Relaxed point defects in SrLa2Se4 (I-42d)

Each is one defect in a periodic cell, named by the atoms that it adds and removes. Nearby atoms may have rearranged, and its site needn't be the most stable one. Unless it was free, the lattice is the bulk crystal's, which may come from another functional.

One Se vacancy (La16Se31Sr8, charge +2), relaxed in r2SCAN+rVV10:
55
Lattice="0 9.1276 -9.0992 9.1276 0 -9.0992 -9.1276 0 -9.0992" pbc="T T T"
Se -0.538 7.919 -24.483
La -1.146 6.867 -21.615
Se 1.589 8.416 -20.97
Sr -4.567 9.098 -20.478
Sr 4.558 9.114 -20.478
Se -3.868 6.143 -19.97
La 2.299 5.754 -19.339
Se -0.675 6.116 -18.717
Se 0.701 2.858 -18.468
Sr 0.009 9.099 -18.188
Se 2.988 8.428 -17.696
Se -6.181 8.462 -17.658
La -3.372 6.847 -17.084
La 5.718 6.852 -17.091
Se 3.001 5.24 -16.45
Se -2.966 3.872 -16.419
Se -6.129 5.237 -16.431
Sr 0.017 4.646 -15.936
Se -0.676 7.558 -15.428
La -2.454 1.186 -14.764
La -6.733 7.799 -14.752
La 2.3 7.943 -14.787
Se 3.413 1.608 -14.325
Se -5.295 1.566 -14.158
Se 5.293 7.515 -14.174
Se -3.816 7.592 -14.148
Sr 4.535 4.53 -13.678
Sr -4.538 4.563 -13.672
Se -1.522 3.807 -13.217
Se 7.53 3.882 -13.138
Se -7.539 5.223 -13.14
Se 1.581 5.224 -13.138
La -7.985 2.277 -12.471
La -1.152 6.835 -12.519
La 1.144 2.273 -12.356
Se -1.584 0.699 -11.885
Se 1.586 8.424 -11.891
Se -5.241 2.986 -10.958
Se 3.882 2.95 -10.901
Se -3.853 6.14 -10.9
La -2.274 3.389 -10.26
La 6.854 3.369 -10.219
La 2.306 5.753 -10.238
Se 0.694 2.98 -9.558
Se -0.696 6.11 -9.588
Sr -0.022 9.041 -9.218
Se -2.953 0.691 -8.613
Se 6.159 0.688 -8.597
La -5.582 2.301 -8.108
La 3.375 2.28 -7.99
Se -2.954 3.874 -7.335
Sr -0.006 4.622 -6.804
Se 0.671 1.616 -6.291
La -2.265 1.201 -5.703
Se -1.595 0.691 -2.809

One Se vacancy (La16Se31Sr8, charge +1, atomic moments summing to 0.3 μB), loosely relaxed in r2SCAN+rVV10:
55
Lattice="0 9.1276 -9.0992 9.1276 0 -9.0992 -9.1276 0 -9.0992" pbc="T T T"
Se -0.588 7.761 -24.506
La -1.156 6.864 -21.614
Se 1.586 8.428 -20.985
Sr -4.566 9.114 -20.48
Se -3.875 6.156 -19.968
La 2.29 5.75 -19.333
Se -0.679 6.121 -18.706
Se 0.698 2.897 -18.56
Sr 0.005 9.11 -18.2
Se 2.979 8.439 -17.692
Se -6.188 8.473 -17.657
La -3.371 6.842 -17.077
La 5.728 6.854 -17.078
Se -2.975 3.879 -16.426
Se -6.143 5.247 -16.436
Se 2.984 5.241 -16.441
Sr 0.008 4.545 -15.905
Se -0.676 7.528 -15.427
La -2.312 1.2 -14.77
La -6.772 7.841 -14.765
La 2.291 7.948 -14.788
Se 3.635 1.589 -14.257
Se -5.25 1.577 -14.165
Se 5.282 7.534 -14.17
Se -3.84 7.561 -14.152
Sr 4.548 4.544 -13.667
Sr -4.548 4.555 -13.662
Se -1.582 3.87 -13.154
Se 7.534 3.882 -13.138
Se -7.536 5.228 -13.141
Se 1.586 5.235 -13.142
La -7.966 2.275 -12.492
La 1.122 2.274 -12.496
La -1.167 6.84 -12.52
Se -1.591 0.689 -11.877
Se 1.589 8.429 -11.884
Sr 4.554 0.002 -11.384
Se -5.244 2.984 -10.921
Se 3.873 2.962 -10.894
Se -3.871 6.156 -10.88
La -2.271 3.392 -10.255
La 6.843 3.375 -10.225
La 2.294 5.742 -10.243
Se 0.695 2.967 -9.614
Se -0.691 6.126 -9.598
Sr -0.018 9.072 -9.183
Se -2.963 0.685 -8.599
Se 6.164 0.691 -8.591
La -5.629 2.3 -8.051
La 3.382 2.283 -7.982
Se -2.963 3.878 -7.334
Sr -0.005 4.604 -6.822
Se 0.672 1.609 -6.305
La -2.287 1.186 -5.691
Se -1.592 0.692 -2.799

One Sr vacancy (La16Se32Sr7, charge -2), relaxed in r2SCAN+rVV10:
55
Lattice="0 9.1276 -9.0992 9.1276 0 -9.0992 -9.1276 0 -9.0992" pbc="T T T"
Se -0.688 7.504 -24.477
La -1.184 6.834 -21.608
Se 1.594 8.429 -21.008
Sr -4.554 9.117 -20.498
Se -3.876 6.144 -19.976
La 2.264 5.713 -19.325
Se 0.702 3.001 -18.683
Se -0.698 6.167 -18.695
Se -6.126 8.427 -17.722
Se 2.958 8.425 -17.71
La 3.29 2.235 -17.099
La -3.407 6.867 -17.079
La 5.842 6.886 -17.099
Se -2.963 3.892 -16.438
Se -6.159 5.232 -16.437
Se 2.99 5.245 -16.429
Sr 0.01 4.568 -15.916
Se 0.695 1.619 -15.375
Se -0.692 7.53 -15.393
La -2.231 1.15 -14.871
La -6.891 7.972 -14.866
La 2.294 7.938 -14.799
Se -5.217 1.586 -14.169
Se 3.879 1.594 -14.182
Se -3.903 7.538 -14.172
Se 5.257 7.529 -14.18
Sr -4.558 4.562 -13.66
Sr 4.568 4.562 -13.659
Se -1.587 3.904 -13.133
Se 7.528 3.873 -13.122
Se -7.53 5.216 -13.13
Se 1.605 5.251 -13.125
La 1.193 2.288 -12.505
La -7.971 2.229 -12.437
La -1.151 6.892 -12.434
Se -1.587 0.693 -11.913
Se 1.618 8.432 -11.928
Sr 4.56 0.004 -11.401
Se -5.229 2.957 -10.868
Se 3.887 2.978 -10.875
Se -3.893 6.165 -10.867
La 6.893 3.291 -10.207
La -2.256 3.41 -10.228
La 2.245 5.833 -10.209
Se 0.707 2.958 -9.592
Se -0.694 6.121 -9.579
Sr 0.004 -0.001 -9.11
Se -2.95 0.697 -8.609
Se 6.134 0.695 -8.629
La 3.416 2.254 -7.976
Se -2.984 3.877 -7.33
Sr -0.004 4.553 -6.812
Se 0.7 1.594 -6.293
La -2.284 1.188 -5.698
Se -1.612 0.69 -2.827

One La vacancy (La15Se32Sr8, charge -3), relaxed in r2SCAN+rVV10:
55
Lattice="0 9.1276 -9.0992 9.1276 0 -9.0992 -9.1276 0 -9.0992" pbc="T T T"
Se -0.67 7.534 -24.505
La -1.165 6.841 -21.609
Se 1.572 8.417 -20.978
Se -3.864 6.149 -19.989
La 2.315 5.614 -19.294
Se 0.596 2.992 -18.775
Se -0.67 6.157 -18.709
Sr 0.032 9.116 -18.219
Se -6.106 8.329 -17.725
Se 2.992 8.495 -17.727
La -3.364 6.851 -17.077
La 5.758 6.847 -17.04
Se -2.928 3.883 -16.425
Se -6.132 5.198 -16.406
Se 3.031 5.358 -16.41
Sr 0.124 4.504 -15.956
Se -0.665 7.481 -15.409
Se 0.597 1.572 -15.345
La -2.295 1.16 -14.777
La 2.299 7.935 -14.83
La -6.801 8.084 -14.843
Se -5.275 1.568 -14.18
Se -3.876 7.515 -14.17
Se 3.821 1.563 -14.076
Se 5.264 7.548 -14.125
Sr 4.518 4.517 -13.772
Sr -4.582 4.544 -13.644
Se 7.506 3.892 -13.151
Se -7.549 5.278 -13.152
Se -1.618 3.881 -13.092
Se 1.594 5.242 -13.118
La -7.972 2.303 -12.512
La 1.159 2.271 -12.509
La -1.167 6.839 -12.508
Se -1.615 0.667 -11.882
Se 1.588 8.453 -11.919
Sr 4.544 0.02 -11.392
Sr -4.61 0.044 -11.266
Se -5.306 2.994 -10.944
Se -3.882 6.182 -10.851
Se 3.863 2.992 -10.838
La 6.844 3.401 -10.26
La -2.417 3.341 -10.183
La 2.295 5.753 -10.208
Se 0.646 2.99 -9.609
Se -0.666 6.203 -9.61
Sr -9.006 0.06 -9.081
Se -2.871 0.621 -8.611
Se 6.203 0.683 -8.61
La 3.387 2.28 -7.959
Se -2.877 3.945 -7.321
Sr 0.032 4.577 -6.82
Se 0.639 1.579 -6.31
La -2.414 1.218 -5.747
Se -1.614 0.677 -2.84

One interstitial Se atom (La16Se33Sr8, charge -2), loosely relaxed in r2SCAN+rVV10:
57
Lattice="0 9.1276 -9.0992 9.1276 0 -9.0992 -9.1276 0 -9.0992" pbc="T T T"
La -1.216 6.896 -21.611
Se 1.901 8.339 -20.64
Se -3.881 6.161 -19.954
La -2.243 3.43 -19.347
La 2.319 5.755 -19.333
Se 0.687 3.042 -18.847
Se -0.704 6.186 -18.701
Se -6.158 8.407 -17.688
Se 3.05 8.485 -17.546
La 3.411 2.299 -17.051
La 5.757 6.845 -17.055
La -3.397 6.868 -17.053
Se -2.955 3.92 -16.442
Se -6.126 5.226 -16.442
Se 3.018 5.276 -16.43
Sr 0.002 4.697 -15.989
Se 0.822 1.936 -15.741
Se 8.342 7.223 -15.749
Se -0.672 7.595 -15.407
La -2.212 1.277 -14.791
La -6.846 7.851 -14.788
La 2.328 7.954 -14.745
Se -5.212 1.605 -14.135
Se 3.902 1.59 -14.12
Se -3.859 7.536 -14.132
Se 5.275 7.553 -14.117
Se 0.039 0 -13.683
Sr 4.587 4.572 -13.657
Sr -4.535 4.568 -13.637
Se -1.564 3.892 -13.171
Se 7.553 3.894 -13.157
Se -7.515 5.254 -13.174
Se 1.624 5.253 -13.158
La 1.264 2.249 -12.512
La -7.912 2.304 -12.543
La -1.16 6.839 -12.543
Se 1.581 8.443 -11.878
Se -1.842 0.811 -11.555
Sr -4.631 0 -11.325
Sr 4.685 0.021 -11.325
Se -5.236 2.994 -10.861
Se 3.931 2.985 -10.855
Se -3.84 6.15 -10.865
La 2.291 5.711 -10.252
La -2.265 3.395 -10.232
Se -0.635 6.103 -9.75
Se 0.754 2.962 -9.6
Sr -9.104 0.008 -9.127
Sr 0.026 0.012 -9.073
Se 6.206 0.738 -8.593
Se -2.999 0.662 -8.457
La 3.451 2.28 -7.951
Se -2.973 3.869 -7.331
Sr 0.037 4.458 -6.889
Se 0.723 1.559 -6.308
La -2.279 1.196 -5.651
Se -1.527 0.704 -2.785

One interstitial Sr atom (La16Se32Sr9, charge +2), relaxed in r2SCAN+rVV10:
57
Lattice="0 9.1276 -9.0992 9.1276 0 -9.0992 -9.1276 0 -9.0992" pbc="T T T"
Se -0.646 7.779 -24.439
La 2.401 8.166 -23.821
La -1.182 6.923 -21.594
Se 1.61 8.507 -20.949
Se -3.808 6.209 -19.979
La -2.235 3.455 -19.369
La 2.33 5.802 -19.289
Se 0.699 3.038 -18.691
Se -0.666 6.169 -18.717
Sr 0.1 9.042 -18.268
Sr 0.068 0.058 -18.152
Se -6.056 8.528 -17.655
Se 3.033 8.508 -17.663
La 3.333 2.384 -17.052
La -3.311 6.867 -17.065
La 5.739 7.056 -17.066
Se 5.724 4.195 -16.655
Se -2.941 3.923 -16.454
Se -5.968 5.353 -16.436
Se 2.82 5.378 -16.373
Sr -0.024 4.6 -15.914
Se 0.754 1.692 -15.391
Se -0.691 7.511 -15.352
La -2.244 1.283 -14.76
La 2.34 7.913 -14.724
Se -5.181 1.641 -14.121
Se 3.916 1.644 -14.115
Se -3.866 7.507 -14.076
Se 5.313 7.6 -14.128
Sr -4.568 4.603 -13.671
Sr 4.598 4.627 -13.679
Se 7.595 3.841 -13.389
Se -1.565 3.955 -13.182
Se -7.475 5.343 -13.062
Se 1.617 5.276 -13.077
La -7.901 2.319 -12.462
La 1.206 2.339 -12.496
La -1.07 6.837 -12.41
Se -1.564 0.767 -11.842
Se 1.628 8.463 -11.82
Sr -4.532 0.051 -11.372
Sr 4.554 0.065 -11.268
Se -5.279 3.016 -10.875
Se 3.926 3.048 -10.856
Se -3.839 6.239 -10.877
La -2.428 3.546 -10.433
La 2.376 5.818 -10.231
Se 0.772 3.015 -9.61
Se -0.636 6.157 -9.481
Se 6.216 0.824 -8.591
Se -2.866 0.777 -8.49
La 3.477 2.314 -7.939
Sr -1.068 2.772 -7.477
Sr 0.389 5.149 -6.613
Se 0.862 1.371 -6.139
La -2.388 0.82 -5.369
Se -1.528 0.678 -2.641

One interstitial Sr atom (La16Se32Sr9, charge +1, atomic moments summing to 0.5 μB), loosely relaxed in r2SCAN+rVV10:
57
Lattice="0 9.1276 -9.0992 9.1276 0 -9.0992 -9.1276 0 -9.0992" pbc="T T T"
Se -0.647 7.793 -24.435
La 2.416 8.161 -23.824
La -1.184 6.921 -21.595
Se 1.62 8.505 -20.948
Se -3.815 6.207 -19.98
La -2.237 3.469 -19.361
La 2.322 5.792 -19.292
Se 0.714 3.043 -18.689
Se -0.663 6.17 -18.729
Sr 0.076 9.056 -18.269
Sr 0.07 0.068 -18.158
Se -6.068 8.526 -17.661
Se 3.023 8.509 -17.675
La 5.727 7.081 -17.072
La 3.369 2.377 -17.042
La -3.318 6.921 -17.038
Se 5.714 4.244 -16.689
Se -2.945 3.928 -16.455
Se -5.987 5.33 -16.457
Se 2.815 5.377 -16.375
Sr -0.02 4.584 -15.92
Se 0.764 1.692 -15.387
Se -0.66 7.463 -15.376
La -2.241 1.291 -14.756
La 2.337 7.903 -14.726
Se -5.176 1.623 -14.118
Se 3.934 1.623 -14.106
Se -3.9 7.427 -14.081
Se 5.312 7.594 -14.127
Sr -4.573 4.571 -13.673
Sr 4.606 4.609 -13.688
Se 7.595 3.863 -13.385
Se -1.556 3.959 -13.183
Se -7.474 5.341 -13.076
Se 1.621 5.274 -13.077
La -7.92 2.319 -12.474
La 1.217 2.342 -12.487
La -1.105 6.893 -12.429
Se -1.561 0.765 -11.849
Se 1.644 8.474 -11.829
Sr -4.516 0.053 -11.357
Sr 4.578 0.073 -11.284
Se -5.267 3.016 -10.873
Se -3.851 6.246 -10.866
Se 3.913 3.045 -10.843
La -2.389 3.57 -10.416
La 2.366 5.813 -10.239
Se 0.732 2.993 -9.597
Se -0.634 6.185 -9.491
Se 6.214 0.835 -8.585
Se -2.875 0.787 -8.481
La 3.465 2.311 -7.93
Sr -1.123 2.786 -7.398
Sr 0.366 5.163 -6.638
Se 0.879 1.359 -6.159
La -2.337 0.707 -5.373
Se -1.501 0.731 -2.6

One interstitial La atom (La17Se32Sr8, charge +3), loosely relaxed in r2SCAN+rVV10:
57
Lattice="0 9.1276 -9.0992 9.1276 0 -9.0992 -9.1276 0 -9.0992" pbc="T T T"
Se -0.783 7.382 -24.396
La -0.71 7.005 -21.276
Se 1.712 8.472 -20.912
Se -3.78 6.112 -20.345
La -2.252 3.394 -19.316
La 2.361 5.673 -19.225
Se 0.739 2.993 -18.643
Se -0.638 6.125 -18.564
Se -6.143 8.392 -17.732
Se 2.958 8.436 -17.713
La 5.679 7.06 -17.327
La -3.393 6.844 -17.099
Se -6.091 5.265 -16.464
Se -2.965 3.916 -16.446
Se 3.1 5.245 -16.263
Sr 0.02 4.526 -15.885
Se 0.654 1.482 -15.394
Se -0.758 7.506 -15.43
La -2.321 1.33 -14.798
La -6.791 7.882 -14.814
La 2.127 7.989 -14.804
Se 5.018 8.091 -14.443
La 6.278 5.68 -14.279
Se 3.84 1.375 -14.202
Se -3.848 7.527 -14.202
Se -5.324 1.789 -14.09
Sr -4.533 4.623 -13.657
Sr 3.92 4.093 -13.422
Se -1.635 3.856 -13.128
Se -7.428 5.3 -13.077
Se 1.37 5.253 -13.068
Se 7.864 3.828 -13.006
La -7.833 2.277 -12.455
La -1.226 6.854 -12.496
La 0.981 2.174 -12.446
Se -1.591 0.685 -11.861
Se 1.588 8.419 -11.875
Sr -4.566 0.014 -11.418
Sr 4.605 0.057 -11.413
Se -3.895 6.169 -10.939
Se 3.844 2.938 -10.765
Se -5.207 2.996 -10.801
La -2.275 3.403 -10.242
La 2.247 5.776 -10.236
Se 0.675 2.988 -9.582
Se -0.705 6.177 -9.576
Sr -9.103 0.024 -9.144
Sr -0.001 0.045 -9
Se -2.991 0.683 -8.605
Se 6.197 0.769 -8.625
La -5.759 2.199 -7.976
La 3.39 2.261 -7.913
Se -2.912 3.833 -7.318
Sr 0.175 4.485 -6.901
Se 0.68 1.563 -6.291
La -2.25 1.091 -5.695
Se -1.565 0.716 -2.786

One interstitial La atom (La17Se32Sr8, charge +2, atomic moments summing to 0.6 μB), loosely relaxed in r2SCAN+rVV10:
57
Lattice="0 9.1276 -9.0992 9.1276 0 -9.0992 -9.1276 0 -9.0992" pbc="T T T"
Se -0.745 7.427 -24.394
La -0.729 6.952 -21.307
Se 1.734 8.479 -20.925
Se -3.8 6.129 -20.292
La -2.248 3.389 -19.312
La 2.338 5.686 -19.236
Se 0.733 2.977 -18.654
Se -0.644 6.108 -18.538
Se -6.142 8.4 -17.724
Se 2.956 8.435 -17.703
La 5.67 7.013 -17.295
La -3.396 6.843 -17.096
Se -6.098 5.264 -16.462
Se -2.972 3.903 -16.44
Se 3.07 5.227 -16.289
Sr 0.014 4.531 -15.889
Se 0.664 1.51 -15.398
Se -0.76 7.512 -15.425
La -2.308 1.306 -14.79
La -6.831 7.895 -14.793
La 2.118 7.99 -14.806
Se 4.989 8.12 -14.452
La 6.275 5.723 -14.268
Se 3.855 1.402 -14.205
Se -3.851 7.537 -14.2
Se -5.33 1.813 -14.088
Sr -4.529 4.634 -13.655
Sr 3.958 4.129 -13.424
Se -1.628 3.857 -13.138
Se -7.425 5.271 -13.079
Se 1.383 5.252 -13.067
Se 7.819 3.772 -13.02
La -7.845 2.274 -12.46
La -1.225 6.85 -12.495
La 0.996 2.168 -12.448
Se -1.582 0.684 -11.857
Se 1.596 8.421 -11.874
Sr -4.557 0.016 -11.418
Sr 4.608 0.051 -11.409
Se -3.893 6.168 -10.931
Se 3.852 2.936 -10.773
Se -5.208 2.995 -10.801
La -2.268 3.381 -10.251
La 2.255 5.783 -10.231
Se 0.686 2.985 -9.588
Se -0.701 6.175 -9.583
Sr -9.103 0.011 -9.126
Sr -0.001 0.03 -9.024
Se -2.986 0.68 -8.597
Se 6.193 0.749 -8.615
La -5.75 2.212 -7.975
La 3.389 2.267 -7.913
Se -2.868 3.844 -7.369
Sr 0.15 4.508 -6.905
Se 0.681 1.568 -6.305
La -2.245 1.116 -5.69
Se -1.564 0.684 -2.775

Se in place of one Sr atom (La16Se33Sr7, charge +2), loosely relaxed in r2SCAN+rVV10:
56
Lattice="0 9.1276 -9.0992 9.1276 0 -9.0992 -9.1276 0 -9.0992" pbc="T T T"
Se -0.7 7.615 -24.487
La -1.169 6.826 -21.588
Se 1.591 8.442 -20.961
Sr -4.584 9.115 -20.486
Se -3.858 6.139 -19.979
La 2.401 5.861 -19.435
Se -0.571 6.026 -18.74
Se 0.466 2.652 -18.535
Sr 0.032 9.082 -18.193
Se -6.095 8.429 -17.726
Se 3.35 8.575 -17.687
Se -0.484 0.677 -17.411
La 5.838 6.699 -17.051
La -3.392 6.856 -17.089
Se -2.963 3.827 -16.469
Se 2.955 5.272 -16.535
Se -6.159 5.293 -16.421
Sr 0.012 4.584 -15.91
Se 1.081 1.505 -15.426
Se -0.668 7.536 -15.443
La -6.829 7.858 -14.838
La 2.318 7.959 -14.775
La -2.364 1.161 -14.724
Se -5.258 1.602 -14.167
Se 3.489 1.638 -14.225
Se 5.264 7.524 -14.16
Se -3.864 7.614 -14.194
Sr -4.547 4.595 -13.683
Sr 4.513 4.584 -13.669
Se -1.583 3.858 -13.167
Se 7.514 3.879 -13.189
Se -7.561 5.222 -13.15
Se 1.573 5.249 -13.135
La -1.135 6.904 -12.444
La 1.09 2.331 -12.342
Se -1.58 0.686 -11.874
Se 1.584 8.455 -11.929
Sr 4.559 0.002 -11.495
Se 3.843 2.948 -10.889
Se -5.377 3.03 -10.915
Se -3.824 6.179 -10.915
La -2.275 3.405 -10.258
La 6.757 3.418 -10.317
La 2.224 5.888 -10.219
Se -0.716 6.102 -9.56
Se 0.663 2.97 -9.524
Se -2.922 0.688 -8.652
Se 5.949 0.525 -8.582
La -5.642 2.232 -8.111
La 3.33 2.423 -7.937
Se -3.008 3.787 -7.302
Sr -0.02 4.58 -6.817
Se 0.695 1.576 -6.32
La -2.234 1.167 -5.736
La 1.099 2.222 -3.402
Se -1.652 0.726 -2.831

Se in place of one Sr atom (La16Se33Sr7, charge +4), loosely relaxed in r2SCAN+rVV10:
56
Lattice="0 9.1276 -9.0992 9.1276 0 -9.0992 -9.1276 0 -9.0992" pbc="T T T"
Se -0.708 7.63 -24.49
La -1.174 6.828 -21.588
Se 1.584 8.431 -20.972
Sr -4.56 9.08 -20.479
Se -3.89 6.116 -19.967
La 2.377 5.871 -19.386
Se -0.606 6.012 -18.746
Se 0.499 2.606 -18.573
Sr 0.001 9.061 -18.193
Se -6.169 8.418 -17.762
Se 3.286 8.566 -17.791
Se -0.492 0.635 -17.444
La 5.846 6.724 -17.068
La -3.394 6.862 -17.089
Se -2.974 3.814 -16.456
Se 2.918 5.257 -16.467
Se -6.131 5.251 -16.302
Sr -0.04 4.597 -16.003
Se 1.117 1.56 -15.366
Se -0.682 7.551 -15.443
La 2.362 8.065 -15.007
La -6.852 7.863 -14.848
La -2.342 1.153 -14.728
Se 3.404 1.714 -14.204
Se 5.249 7.554 -14.179
Se -3.896 7.653 -14.193
Se -5.269 1.588 -14.131
Sr -4.509 4.588 -13.656
Sr 4.559 4.631 -13.665
Se -1.425 3.863 -13.169
Se 7.522 3.88 -13.193
Se -7.566 5.237 -13.13
Se 1.628 5.788 -13.046
La -1.277 6.9 -12.456
La 1.07 2.203 -12.269
Se 1.594 7.946 -11.976
Se -1.6 0.686 -11.859
Sr 4.594 0.01 -11.493
Se -5.4 3.014 -10.935
Se 3.819 2.954 -10.906
Se -3.854 6.153 -10.918
La 6.763 3.418 -10.316
La -2.277 3.413 -10.241
La 2.253 5.728 -9.996
Se -0.73 6.086 -9.571
Se 0.667 2.961 -9.491
Se 6.132 0.555 -8.645
Se -2.957 0.687 -8.65
La -5.656 2.23 -8.133
La 3.362 2.385 -7.933
Se -3.032 3.795 -7.303
Sr -0.054 4.595 -6.815
Se 0.708 1.594 -6.326
La -2.216 1.167 -5.749
La 1.113 2.347 -3.454
Se -1.535 0.725 -2.853

Se in place of one Sr atom (La16Se33Sr7, charge -2), loosely relaxed in r2SCAN+rVV10:
56
Lattice="0 9.1276 -9.0992 9.1276 0 -9.0992 -9.1276 0 -9.0992" pbc="T T T"
Se -0.68 7.461 -24.434
La -1.188 6.821 -21.583
Se 1.587 8.425 -21.013
Sr 4.534 9.11 -20.602
Sr -4.535 9.124 -20.524
Se -3.892 6.161 -19.976
La -2.161 3.248 -19.277
La 2.292 5.747 -19.344
Se 0.867 3.13 -18.747
Se -0.694 6.16 -18.684
Sr -0.001 9.117 -18.219
Se -1.115 0.983 -17.683
Se 2.948 8.439 -17.703
Se -6.125 8.452 -17.729
La 5.821 6.708 -17.052
La -3.415 6.858 -17.095
Se -3.027 3.877 -16.445
Se 3.007 5.241 -16.42
Se -6.194 5.28 -16.438
Sr 0.013 4.546 -15.917
Se -0.677 7.512 -15.402
Se 0.84 1.661 -15.257
La -2.171 1.135 -14.934
La -6.885 7.978 -14.868
La 2.304 7.933 -14.786
Se -5.21 1.574 -14.199
Se 3.947 1.593 -14.168
Se -3.899 7.51 -14.194
Se 5.263 7.511 -14.174
Sr -4.538 4.545 -13.659
Sr 4.585 4.544 -13.61
Se -1.564 3.903 -13.149
Se 7.555 3.862 -13.113
Se -7.5 5.222 -13.139
Se 1.622 5.261 -13.118
La -7.925 2.245 -12.466
La 1.239 2.305 -12.449
La -1.149 6.884 -12.44
Se -1.563 0.699 -11.929
Se 1.617 8.45 -11.918
Se -5.166 2.952 -10.895
Se -3.879 6.165 -10.877
Se 3.9 2.978 -10.849
La -2.239 3.385 -10.258
La 2.233 5.879 -10.212
Se 0.691 2.963 -9.565
Se -0.707 6.11 -9.576
Se 5.71 0.463 -8.646
Se -2.938 0.673 -8.634
La -5.768 2.244 -8.001
La 3.303 2.346 -7.957
Se -2.957 3.802 -7.314
Sr -0.005 4.55 -6.793
Se 0.695 1.586 -6.298
La -2.27 1.149 -5.715
Se -1.632 0.666 -2.871

Se in place of one Sr atom (La16Se33Sr7, charge -4), loosely relaxed in r2SCAN+rVV10:
56
Lattice="0 9.1276 -9.0992 9.1276 0 -9.0992 -9.1276 0 -9.0992" pbc="T T T"
Se -0.677 7.481 -24.445
La -1.235 6.79 -21.561
Se 1.565 8.493 -21.044
Sr 4.516 9.122 -20.555
Sr -4.554 9.088 -20.515
Se -3.927 6.149 -20.003
La 2.303 6.007 -19.333
Se 0.297 0.837 -18.713
Se 0.785 3.776 -18.677
Se -0.77 6.455 -18.687
Se -6.049 8.273 -17.713
Se 2.918 8.506 -17.735
La 2.777 2.083 -17.315
La -3.356 6.823 -17.121
La 5.884 6.797 -17.065
Se -2.905 3.833 -16.443
Se -6.14 5.178 -16.416
Se 3.062 5.27 -16.436
Sr 0.022 4.649 -15.85
Se 0.571 1.658 -15.275
Se -0.697 7.541 -15.342
La -6.879 7.934 -14.857
La 2.322 7.9 -14.865
La -2.282 1.1 -14.836
Se 3.795 1.582 -14.299
Se -5.213 1.557 -14.172
Se -3.942 7.468 -14.214
Se 5.271 7.486 -14.176
Sr 4.592 4.488 -13.655
Sr -4.592 4.521 -13.634
Se -1.619 3.906 -13.089
Se -7.524 5.239 -13.086
Se 1.633 5.184 -13.146
Se 7.534 3.805 -12.997
La 1.19 2.302 -12.476
La -1.126 6.848 -12.404
La -8.02 2.12 -12.176
Se 1.709 8.292 -12.062
Se -1.6 0.694 -11.907
Se -5.22 2.907 -10.867
Se 3.953 2.933 -10.862
Se -3.861 6.167 -10.863
La -2.294 3.367 -10.183
La 2.27 5.787 -10.209
La 7.141 2.87 -10.065
Se 0.724 2.974 -9.577
Se -0.676 6.067 -9.559
Sr -0.015 0.107 -9.053
Se -2.98 0.671 -8.638
Se 6.011 0.578 -8.546
La 3.421 2.269 -7.972
Se -2.865 3.889 -7.274
Sr 0.053 4.525 -6.713
Se 0.708 1.588 -6.216
La -2.339 1.197 -5.792
Se -1.786 0.554 -3.021

Se in place of one Sr atom (La16Se33Sr7, charge +1, atomic moments summing to 0.7 μB), loosely relaxed in r2SCAN+rVV10:
56
Lattice="0 9.1276 -9.0992 9.1276 0 -9.0992 -9.1276 0 -9.0992" pbc="T T T"
Se -0.694 7.616 -24.497
La -1.167 6.835 -21.594
Se 1.59 8.448 -21.003
Se -3.867 6.152 -19.983
La 2.378 5.881 -19.4
Se -0.596 6.034 -18.74
Se 0.454 2.656 -18.515
Sr 0.025 9.09 -18.199
Se -6.101 8.429 -17.725
Se 3.134 8.507 -17.713
Se -0.503 0.692 -17.339
La 5.806 6.761 -17.077
La -3.391 6.854 -17.087
Se -2.97 3.835 -16.47
Se 2.954 5.241 -16.509
Se -6.163 5.268 -16.43
Sr 0.007 4.575 -15.9
Se 1.025 1.546 -15.357
Se -0.676 7.529 -15.445
La -2.335 1.178 -14.764
La -6.802 7.893 -14.845
La 2.304 7.943 -14.796
Se -5.249 1.593 -14.17
Se 3.789 1.602 -14.17
Se -3.857 7.543 -14.188
Se 5.264 7.534 -14.179
Sr -4.563 4.57 -13.674
Sr 4.536 4.58 -13.673
Se -1.58 3.867 -13.165
Se 7.523 3.891 -13.18
Se -7.557 5.231 -13.14
Se 1.588 5.248 -13.134
La -1.138 6.902 -12.452
La 1.143 2.32 -12.381
Se -1.582 0.691 -11.894
Se 1.592 8.451 -11.932
Sr 4.563 0.009 -11.491
Sr -4.585 0.001 -11.389
Se -5.395 3.017 -10.873
Se 3.836 2.97 -10.866
Se -3.842 6.173 -10.915
La -2.275 3.404 -10.26
La 6.752 3.402 -10.316
La 2.22 5.879 -10.213
Se 0.661 2.966 -9.551
Se -0.723 6.113 -9.57
Se 6.027 0.569 -8.683
Se -2.93 0.69 -8.65
La -5.658 2.225 -8.03
La 3.326 2.359 -7.947
Se -2.992 3.83 -7.33
Sr -0.018 4.58 -6.826
Se 0.688 1.589 -6.312
La -2.28 1.172 -5.727
La 1.095 2.218 -3.402
Se -1.633 0.719 -2.849
